Relaxed surfaces of TiGe (Pnma)

Miller indices refer to the conventional cell with roughly a = 6.7 Å, b = 3.8 Å, c = 5.1 Å. A slab's termination, or an adsorbate's site, needn't be the most stable one. Unless it was free, the lattice is the bulk crystal's, which may come from another functional.

A (210) slab (20 Ge and 20 Ti atoms), relaxed in r2SCAN+rVV10:
40
Lattice="5.0954 0 0 0 9.9941 0 0 0 25.376" pbc="T T F"
Ge 4.282 4.55 7.207
Ge 3.361 9.547 7.207
Ti 3.202 2.082 7.664
Ti 4.441 7.079 7.664
Ge 0.743 2.658 7.754
Ge 1.805 7.655 7.754
Ti 0.683 0.048 8.057
Ti 1.865 5.045 8.057
Ge 4.394 1.748 9.859
Ti 4.388 4.353 9.913
Ge 3.249 6.745 9.859
Ti 3.256 9.35 9.913
Ti 1.914 2.293 10.41
Ti 0.634 7.29 10.41
Ge 1.703 4.873 10.59
Ge 0.844 9.87 10.59
Ge 3.367 3.962 12.329
Ge 4.276 8.959 12.329
Ti 4.414 1.553 12.444
Ti 3.229 6.55 12.444
Ti 0.682 4.563 12.932
Ti 1.866 9.56 12.932
Ge 1.728 2.154 13.047
Ge 0.82 7.151 13.047
Ge 3.392 1.244 14.786
Ge 4.251 6.241 14.786
Ti 3.182 3.823 14.966
Ti 4.461 8.82 14.966
Ti 0.708 1.763 15.463
Ge 0.702 4.368 15.517
Ti 1.84 6.76 15.463
Ge 1.846 9.365 15.517
Ti 3.23 1.071 17.319
Ti 4.413 6.068 17.319
Ge 4.353 3.458 17.622
Ge 3.291 8.455 17.622
Ti 1.893 4.035 17.712
Ti 0.655 9.032 17.712
Ge 0.813 1.566 18.169
Ge 1.734 6.563 18.169

A (001) slab (12 Ge and 12 Ti atoms), relaxed in r2SCAN+rVV10:
24
Lattice="3.7234 0 0 0 6.6653 0 0 0 28.6207" pbc="T T F"
Ge 0.931 6.483 7.407
Ti 2.793 4.772 7.57
Ge 0.931 2.986 8.071
Ti 2.793 1.183 8.604
Ti 0.931 5.475 9.9
Ge 2.793 3.664 10.003
Ge 2.793 0.331 10.989
Ti 0.931 2.167 11.009
Ti 2.793 4.526 12.449
Ge 0.931 6.342 12.59
Ge 0.931 3.001 13.469
Ti 2.793 1.194 13.632
Ti 0.931 5.471 14.989
Ge 2.793 3.665 15.151
Ge 2.793 0.324 16.03
Ti 0.931 2.139 16.171
Ti 2.793 4.499 17.612
Ge 0.931 6.335 17.632
Ge 0.931 3.002 18.617
Ti 2.793 1.19 18.721
Ti 0.931 5.483 20.016
Ge 2.793 3.679 20.549
Ti 0.931 1.893 21.05
Ge 2.793 0.182 21.214

A (110) slab (16 Ge and 16 Ti atoms), relaxed in r2SCAN+rVV10:
32
Lattice="5.0954 0 0 0 7.6348 0 0 0 27.2289" pbc="T T F"
Ge 2.03 4.159 7.627
Ti 4.598 3.329 7.706
Ge 4.294 0.854 7.919
Ti 1.898 1.656 8.625
Ti 3.225 6.281 9.035
Ge 0.77 6.971 9.107
Ge 3.29 3.812 9.793
Ti 0.655 4.556 10.072
Ti 4.399 1.576 10.586
Ge 1.709 2.318 11.072
Ge 4.334 6.744 11.311
Ti 1.885 7.456 11.724
Ti 3.229 4.53 12.262
Ge 0.8 5.249 12.609
Ge 3.372 2.025 12.984
Ti 0.692 2.787 13.4
Ti 4.403 7.407 13.829
Ge 1.724 0.533 14.245
Ge 4.295 4.944 14.62
Ti 1.867 5.664 14.967
Ti 3.21 2.737 15.505
Ge 0.761 3.45 15.918
Ge 3.387 0.241 16.157
Ti 0.696 0.983 16.643
Ti 4.44 5.638 17.157
Ge 1.805 6.381 17.436
Ge 4.325 3.223 18.122
Ti 1.87 3.913 18.193
Ti 3.197 0.903 18.604
Ge 0.801 1.705 19.31
Ti 0.497 6.864 19.523
Ge 3.065 6.035 19.602

A (211) slab (20 Ge and 20 Ti atoms), relaxed in r2SCAN+rVV10:
40
Lattice="6.3108 0 0 -1.9172 8.9765 0 0 0 24.7973" pbc="T T F"
Ge 1.28 2.467 7.353
Ti 0.192 0.039 7.646
Ge 4.255 6.407 7.71
Ge 0.324 7.318 7.783
Ge 5.148 2.38 7.974
Ti 3.044 0.781 8.148
Ti 3.206 3.991 8.091
Ti 0.008 4.706 8.54
Ti 2.222 7.07 9.536
Ge 5.279 0.423 9.804
Ti 0.935 2.112 10.077
Ge 4.394 5.384 10.134
Ge 1.937 4.532 10.176
Ti -0.95 7.791 10.195
Ti 4.129 2.832 10.643
Ge 2.887 0.527 10.658
Ti 0.012 5.064 11.793
Ge 1.21 7.351 11.971
Ti 5.062 0.092 12.384
Ge -0.272 2.526 12.382
Ge 2.19 3.346 12.415
Ti 3.166 5.779 12.413
Ge -1.21 7.496 12.826
Ti 1.906 0.807 13.004
Ge -0.97 5.345 14.139
Ti 4.099 3.039 14.154
Ge -0.02 1.339 14.621
Ti 0.95 7.057 14.602
Ge 3.834 0.488 14.664
Ti 0.982 3.76 14.72
Ge 2.949 5.448 14.993
Ti 4.088 7.778 15.261
Ti 1.909 1.165 16.257
Ti 5.184 5.09 16.649
Ti 5.022 1.881 16.707
Ge 3.08 3.491 16.823
Ge -0.324 7.53 17.014
Ge 2.055 8.441 17.088
Ti 1.725 5.833 17.151
Ge 0.637 3.404 17.444
